Relaxed structures: HgIn4Sb4S

A uniaxial stress strained HgIn4Sb4S along [1-100]. Positive strain is tensile. Indices refer to the conventional cell of the ordered crystal (R3m). The atoms and the rest of the lattice relaxed, so that the only stress is the imposed one.

HgIn4Sb4S (R3m), relaxed in HSE12:
{"group": "R3m", "cell": {"a": 4.567, "c": 55.066}, "sites": [["Hg", "3a", 0, 0, 0.0047], ["In", "3a", 0, 0, 0.2026], ["In", "3a", 0, 0, 0.3988], ["In", "3a", 0, 0, 0.6047], ["In", "3a", 0, 0, 0.8005], ["S", "3a", 0, 0, 0.3537], ["Sb", "3a", 0, 0, 0.1514], ["Sb", "3a", 0, 0, 0.5534], ["Sb", "3a", 0, 0, 0.7493], ["Sb", "3a", 0, 0, 0.9551]]}

HgIn4Sb4S (R3m), -1% uniaxial strain along [1-100], relaxed in PBEsol:
{"group": "Cm", "cell": {"a": 7.814, "b": 4.578, "c": 18.511, "beta": 97.75}, "sites": [["Hg", "2a", 0.491, 0.5, 0.9837], ["In", "2a", 0.102, 0.5, 0.8051], ["In", "2a", 0.2007, 0, 0.5995], ["In", "2a", 0.2988, 0.5, 0.3924], ["In", "2a", 0.3981, 0, 0.1851], ["S", "2a", 0.1451, 0.5, 0.9408], ["Sb", "2a", 0.0459, 0, 0.133], ["Sb", "2a", 0.2499, 0, 0.7529], ["Sb", "2a", 0.3481, 0.5, 0.546], ["Sb", "2a", 0.4462, 0, 0.339]]}

HgIn4Sb4S (R3m), -1% uniaxial strain along [1-100], relaxed in r2SCAN:
{"group": "Cm", "cell": {"a": 7.869, "b": 4.609, "c": 18.619, "beta": 97.74}, "sites": [["Hg", "2a", 0.4868, 0.5, 0.9854], ["In", "2a", 0.102, 0.5, 0.8042], ["In", "2a", 0.201, 0, 0.599], ["In", "2a", 0.2992, 0.5, 0.3924], ["In", "2a", 0.3994, 0, 0.1855], ["S", "2a", 0.1438, 0.5, 0.9392], ["Sb", "2a", 0.0476, 0, 0.134], ["Sb", "2a", 0.2503, 0, 0.7524], ["Sb", "2a", 0.3488, 0.5, 0.5459], ["Sb", "2a", 0.447, 0, 0.3394]]}

HgIn4Sb4S (R3m), -1% uniaxial strain along [1-100], relaxed in HSE06:
{"group": "Cm", "cell": {"a": 7.855, "b": 4.597, "c": 18.595, "beta": 97.75}, "sites": [["Hg", "2a", 0.4812, 0.5, 0.9863], ["In", "2a", 0.1025, 0.5, 0.8036], ["In", "2a", 0.2014, 0, 0.5985], ["In", "2a", 0.2995, 0.5, 0.3923], ["In", "2a", 0.4005, 0, 0.186], ["S", "2a", 0.1425, 0.5, 0.9387], ["Sb", "2a", 0.0491, 0, 0.1346], ["Sb", "2a", 0.2512, 0, 0.7519], ["Sb", "2a", 0.3498, 0.5, 0.5458], ["Sb", "2a", 0.448, 0, 0.3397]]}

HgIn4Sb4S (R3m), -1% uniaxial strain along [1-100], relaxed in HSE12:
{"group": "Cm", "cell": {"a": 7.831, "b": 4.584, "c": 18.558, "beta": 97.74}, "sites": [["Hg", "2a", 0.4816, 0.5, 0.9864], ["In", "2a", 0.1025, 0.5, 0.8036], ["In", "2a", 0.2014, 0, 0.5985], ["In", "2a", 0.2995, 0.5, 0.3923], ["In", "2a", 0.4004, 0, 0.1861], ["S", "2a", 0.1425, 0.5, 0.9387], ["Sb", "2a", 0.049, 0, 0.1346], ["Sb", "2a", 0.2511, 0, 0.7518], ["Sb", "2a", 0.3497, 0.5, 0.5457], ["Sb", "2a", 0.4479, 0, 0.3396]]}

HgIn4Sb4S (R3m), +1% uniaxial strain along [1-100], relaxed in PBEsol:
{"group": "Cm", "cell": {"a": 7.971, "b": 4.537, "c": 18.48, "beta": 98.58}, "sites": [["Hg", "2a", 0.0023, 0, 0.0165], ["In", "2a", 0.1076, 0.5, 0.8153], ["In", "2a", 0.2037, 0, 0.608], ["In", "2a", 0.3011, 0.5, 0.4008], ["In", "2a", 0.3989, 0, 0.1952], ["S", "2a", 0.3517, 0, 0.059], ["Sb", "2a", 0.0532, 0.5, 0.6607], ["Sb", "2a", 0.1507, 0, 0.4537], ["Sb", "2a", 0.2481, 0.5, 0.2468], ["Sb", "2a", 0.4567, 0.5, 0.8666]]}

HgIn4Sb4S (R3m), +1% uniaxial strain along [1-100], relaxed in r2SCAN:
{"group": "Cm", "cell": {"a": 8.028, "b": 4.569, "c": 18.592, "beta": 98.59}, "sites": [["Hg", "2a", 0.4887, 0.5, 0.0145], ["In", "2a", 0.1105, 0.5, 0.8148], ["In", "2a", 0.2051, 0, 0.608], ["In", "2a", 0.3026, 0.5, 0.4013], ["In", "2a", 0.4005, 0, 0.1962], ["S", "2a", 0.3503, 0, 0.0607], ["Sb", "2a", 0.0547, 0.5, 0.6603], ["Sb", "2a", 0.1523, 0, 0.4538], ["Sb", "2a", 0.2497, 0.5, 0.2473], ["Sb", "2a", 0.4596, 0.5, 0.8657]]}

HgIn4Sb4S (R3m), +1% uniaxial strain along [1-100], relaxed in HSE06:
{"group": "Cm", "cell": {"a": 8.013, "b": 4.561, "c": 18.581, "beta": 98.42}, "sites": [["Hg", "2a", 0.4762, 0.5, 0.0133], ["In", "2a", 0.1103, 0.5, 0.8142], ["In", "2a", 0.2057, 0, 0.608], ["In", "2a", 0.3048, 0.5, 0.4017], ["In", "2a", 0.4037, 0, 0.1967], ["S", "2a", 0.3516, 0, 0.0614], ["Sb", "2a", 0.0553, 0.5, 0.6601], ["Sb", "2a", 0.1544, 0, 0.454], ["Sb", "2a", 0.2529, 0.5, 0.2479], ["Sb", "2a", 0.4593, 0.5, 0.8652]]}

HgIn4Sb4S (R3m), +1% uniaxial strain along [1-100], relaxed in HSE12:
{"group": "Cm", "cell": {"a": 7.989, "b": 4.548, "c": 18.545, "beta": 98.41}, "sites": [["Hg", "2a", 0.4764, 0.5, 0.0133], ["In", "2a", 0.1102, 0.5, 0.8142], ["In", "2a", 0.2058, 0, 0.6079], ["In", "2a", 0.3048, 0.5, 0.4017], ["In", "2a", 0.4036, 0, 0.1967], ["S", "2a", 0.3515, 0, 0.0614], ["Sb", "2a", 0.0553, 0.5, 0.6602], ["Sb", "2a", 0.1544, 0, 0.4541], ["Sb", "2a", 0.2529, 0.5, 0.248], ["Sb", "2a", 0.4592, 0.5, 0.8652]]}

HgIn4Sb4S (R3m), +2% uniaxial strain along [1-100], relaxed in PBEsol:
{"group": "Cm", "cell": {"a": 8.05, "b": 4.519, "c": 18.465, "beta": 98.98}, "sites": [["Hg", "2a", 0.4927, 0.5, 0.0164], ["In", "2a", 0.1121, 0.5, 0.8155], ["In", "2a", 0.206, 0, 0.6082], ["In", "2a", 0.3027, 0.5, 0.401], ["In", "2a", 0.3992, 0, 0.1953], ["S", "2a", 0.3486, 0, 0.0589], ["Sb", "2a", 0.0544, 0.5, 0.6606], ["Sb", "2a", 0.1512, 0, 0.4536], ["Sb", "2a", 0.2473, 0.5, 0.2466], ["Sb", "2a", 0.46, 0.5, 0.8665]]}

HgIn4Sb4S (R3m), +2% uniaxial strain along [1-100], relaxed in r2SCAN:
{"group": "Cm", "cell": {"a": 8.108, "b": 4.554, "c": 18.577, "beta": 98.83}, "sites": [["Hg", "2a", 0.4748, 0.5, 0.0137], ["In", "2a", 0.1134, 0.5, 0.8149], ["In", "2a", 0.2069, 0, 0.6082], ["In", "2a", 0.3052, 0.5, 0.4016], ["In", "2a", 0.4035, 0, 0.1966], ["S", "2a", 0.3492, 0, 0.061], ["Sb", "2a", 0.0552, 0.5, 0.6602], ["Sb", "2a", 0.1535, 0, 0.4537], ["Sb", "2a", 0.2513, 0.5, 0.2473], ["Sb", "2a", 0.4611, 0.5, 0.8655]]}

HgIn4Sb4S (R3m), +2% uniaxial strain along [1-100], relaxed in HSE06:
{"group": "Cm", "cell": {"a": 8.092, "b": 4.547, "c": 18.571, "beta": 98.53}, "sites": [["Hg", "2a", 0.4653, 0.5, 0.0124], ["In", "2a", 0.11, 0.5, 0.8141], ["In", "2a", 0.2065, 0, 0.6081], ["In", "2a", 0.3075, 0.5, 0.4021], ["In", "2a", 0.408, 0, 0.1974], ["S", "2a", 0.3535, 0, 0.062], ["Sb", "2a", 0.0545, 0.5, 0.6598], ["Sb", "2a", 0.1556, 0, 0.454], ["Sb", "2a", 0.2557, 0.5, 0.248], ["Sb", "2a", 0.4575, 0.5, 0.8647]]}

HgIn4Sb4S (R3m), +2% uniaxial strain along [1-100], relaxed in HSE12:
{"group": "Cm", "cell": {"a": 8.068, "b": 4.532, "c": 18.539, "beta": 98.54}, "sites": [["Hg", "2a", 0.4658, 0.5, 0.0124], ["In", "2a", 0.1102, 0.5, 0.814], ["In", "2a", 0.2066, 0, 0.608], ["In", "2a", 0.3074, 0.5, 0.402], ["In", "2a", 0.4078, 0, 0.1973], ["S", "2a", 0.3534, 0, 0.062], ["Sb", "2a", 0.0546, 0.5, 0.6599], ["Sb", "2a", 0.1554, 0, 0.454], ["Sb", "2a", 0.2554, 0.5, 0.2481], ["Sb", "2a", 0.4576, 0.5, 0.8647]]}

HgIn4Sb4S (R3m), +2% uniaxial strain along [1-100], other dimensions held, relaxed in PBEsol:
{"group": "Cm", "cell": {"a": 8.05, "b": 4.557, "c": 18.502, "beta": 98.34}, "sites": [["Hg", "2a", 0.4936, 0.5, 0.0161], ["In", "2a", 0.1105, 0.5, 0.8154], ["In", "2a", 0.2055, 0, 0.6082], ["In", "2a", 0.3028, 0.5, 0.4011], ["In", "2a", 0.4001, 0, 0.1955], ["S", "2a", 0.3499, 0, 0.0593], ["Sb", "2a", 0.0539, 0.5, 0.6605], ["Sb", "2a", 0.1513, 0, 0.4536], ["Sb", "2a", 0.2482, 0.5, 0.2467], ["Sb", "2a", 0.4584, 0.5, 0.8663]]}

HgIn4Sb4S (R3m), +2% uniaxial strain along [1-100], other dimensions held, relaxed in r2SCAN:
{"group": "Cm", "cell": {"a": 8.108, "b": 4.589, "c": 18.611, "beta": 98.35}, "sites": [["Hg", "2a", 0.4709, 0.5, 0.0134], ["In", "2a", 0.1116, 0.5, 0.8147], ["In", "2a", 0.2066, 0, 0.6081], ["In", "2a", 0.3061, 0.5, 0.4017], ["In", "2a", 0.4056, 0, 0.1968], ["S", "2a", 0.3508, 0, 0.0614], ["Sb", "2a", 0.0549, 0.5, 0.6601], ["Sb", "2a", 0.1545, 0, 0.4537], ["Sb", "2a", 0.2536, 0.5, 0.2474], ["Sb", "2a", 0.4594, 0.5, 0.8652]]}

HgIn4Sb4S (R3m), +2% uniaxial strain along [1-100], other dimensions held, relaxed in HSE06:
{"group": "Cm", "cell": {"a": 8.093, "b": 4.581, "c": 18.584, "beta": 98.35}, "sites": [["Hg", "2a", 0.4656, 0.5, 0.0126], ["In", "2a", 0.109, 0.5, 0.8142], ["In", "2a", 0.2062, 0, 0.6081], ["In", "2a", 0.3072, 0.5, 0.4021], ["In", "2a", 0.4082, 0, 0.1973], ["S", "2a", 0.3545, 0, 0.062], ["Sb", "2a", 0.0546, 0.5, 0.6598], ["Sb", "2a", 0.1557, 0, 0.4539], ["Sb", "2a", 0.2563, 0.5, 0.248], ["Sb", "2a", 0.4569, 0.5, 0.8647]]}

HgIn4Sb4S (R3m), +2% uniaxial strain along [1-100], other dimensions held, relaxed in HSE12:
{"group": "Cm", "cell": {"a": 8.068, "b": 4.567, "c": 18.551, "beta": 98.34}, "sites": [["Hg", "2a", 0.4651, 0.5, 0.0124], ["In", "2a", 0.1089, 0.5, 0.8141], ["In", "2a", 0.2061, 0, 0.6081], ["In", "2a", 0.3074, 0.5, 0.4021], ["In", "2a", 0.4084, 0, 0.1974], ["S", "2a", 0.3547, 0, 0.0621], ["Sb", "2a", 0.0545, 0.5, 0.6598], ["Sb", "2a", 0.1559, 0, 0.4539], ["Sb", "2a", 0.2565, 0.5, 0.2481], ["Sb", "2a", 0.4568, 0.5, 0.8646]]}
